Relaxed structures: Bi(0001) on ZrO2(001) (baddeleyite structure)

The metal film is strained to fit the substrate, and the learned potential PET-MAD placed it. DFT then relaxed the substrate's upper half and the film's two nearest planes, with the rest of the film rigid.

The substrate's slab alone (64 O and 32 Zr atoms), relaxed in r2SCAN+rVV10:
96
Lattice="5.1307 5.2324 0 -10.2613 10.4647 0 0 0 33.3084" pbc="T T F"
O -3.629 6.755 5.5
O 1.502 6.755 5.5
O -8.759 11.987 5.5
O -3.629 11.987 5.5
O -1.3 4.196 5.853
O 3.831 4.196 5.853
O -6.431 9.428 5.853
O -1.3 9.428 5.853
Zr -4.851 5.473 6.418
Zr 0.28 5.473 6.418
Zr -9.981 10.706 6.418
Zr -4.851 10.706 6.418
Zr -2.474 2.786 6.655
Zr 2.656 2.785 6.655
Zr -7.605 8.018 6.655
Zr -2.474 8.018 6.655
O -0.965 1.551 7.164
O -6.095 6.784 7.164
O -0.965 6.784 7.164
O -6.096 12.016 7.164
O 1.073 3.913 7.59
O -4.058 9.145 7.59
O 1.073 9.145 7.59
O -4.058 14.378 7.59
O -3.7 6.456 8.071
O 1.43 6.456 8.071
O -8.831 11.688 8.071
O -3.7 11.688 8.071
O -1.718 3.55 8.598
O 3.413 3.55 8.598
O -6.849 8.783 8.598
O -1.718 8.783 8.598
Zr -0.045 2.394 9.004
Zr -5.176 7.626 9.004
Zr -0.045 7.626 9.004
Zr -5.176 12.858 9.004
Zr -2.917 4.996 9.369
Zr 2.214 4.996 9.369
Zr -8.047 10.229 9.369
Zr -2.917 10.229 9.369
O -1.259 6.177 9.763
O 3.872 6.177 9.763
O -6.389 11.409 9.763
O -1.259 11.409 9.763
O 0.624 3.881 10.402
O -4.507 9.114 10.402
O 0.623 9.114 10.402
O -4.507 14.346 10.402
O 1.077 1.329 10.714
O -4.054 6.562 10.714
O 1.077 6.562 10.714
O -4.054 11.794 10.714
O -2.129 4.274 11.239
O 3.002 4.274 11.239
O -7.26 9.506 11.239
O -2.129 9.506 11.239
Zr -0.491 5.469 11.675
Zr 4.639 5.469 11.675
Zr -5.622 10.702 11.675
Zr -0.491 10.702 11.675
Zr 1.778 2.849 12.033
Zr -3.353 8.081 12.033
Zr 1.778 8.081 12.033
Zr -3.353 13.313 12.033
O -1.694 6.905 12.448
O 3.437 6.905 12.448
O -6.824 12.138 12.448
O -1.694 12.138 12.448
O 0.306 4.016 12.957
O -4.825 9.249 12.957
O 0.306 9.249 12.957
O -4.825 14.481 12.957
O 0.647 1.33 13.477
O -4.484 6.562 13.477
O 0.647 6.562 13.477
O -4.484 11.794 13.477
O -2.425 3.705 13.861
O 2.706 3.705 13.861
O -7.555 8.937 13.861
O -2.425 8.937 13.861
Zr -0.931 2.454 14.391
Zr -6.062 7.686 14.391
Zr -0.931 7.686 14.391
Zr -6.062 12.918 14.391
Zr -3.678 5.004 14.624
Zr 1.453 5.004 14.624
Zr -8.808 10.237 14.624
Zr -3.678 10.237 14.624
O -2.109 6.287 15.202
O 3.021 6.287 15.202
O -7.24 11.519 15.202
O -2.109 11.519 15.202
O 0.226 3.724 15.535
O -4.904 8.956 15.535
O 0.226 8.956 15.535
O -4.904 14.188 15.535

The strained film alone (36 Bi atoms), relaxed in r2SCAN+rVV10:
36
Lattice="5.1307 5.2324 0 -10.2613 10.4647 0 0 0 33.3084" pbc="T T F"
Bi -1.706 2.553 17.411
Bi 2.57 3.425 17.411
Bi -5.126 6.041 17.411
Bi -0.85 6.913 17.411
Bi -8.546 9.529 17.411
Bi -4.271 10.401 17.411
Bi 0.778 1.596 19.002
Bi -2.642 5.085 19.002
Bi 1.634 5.957 19.002
Bi -6.062 8.573 19.002
Bi -1.787 9.445 19.002
Bi -5.207 12.933 19.002
Bi -0.221 3.966 21.485
Bi 4.054 4.838 21.485
Bi -3.642 7.454 21.485
Bi 0.634 8.326 21.485
Bi -7.062 10.942 21.485
Bi -2.787 11.814 21.485
Bi -1.931 2.222 23.098
Bi 2.344 3.094 23.098
Bi -5.352 5.71 23.098
Bi -1.076 6.582 23.098
Bi -8.772 9.198 23.098
Bi -4.497 10.07 23.098
Bi 0.634 1.349 25.497
Bi -2.786 4.838 25.497
Bi 1.489 5.71 25.497
Bi -6.207 8.326 25.497
Bi -1.931 9.198 25.497
Bi -5.352 12.686 25.497
Bi -0.221 3.966 27.109
Bi 4.054 4.838 27.109
Bi -3.642 7.454 27.109
Bi 0.634 8.326 27.109
Bi -7.062 10.942 27.109
Bi -2.787 11.814 27.109
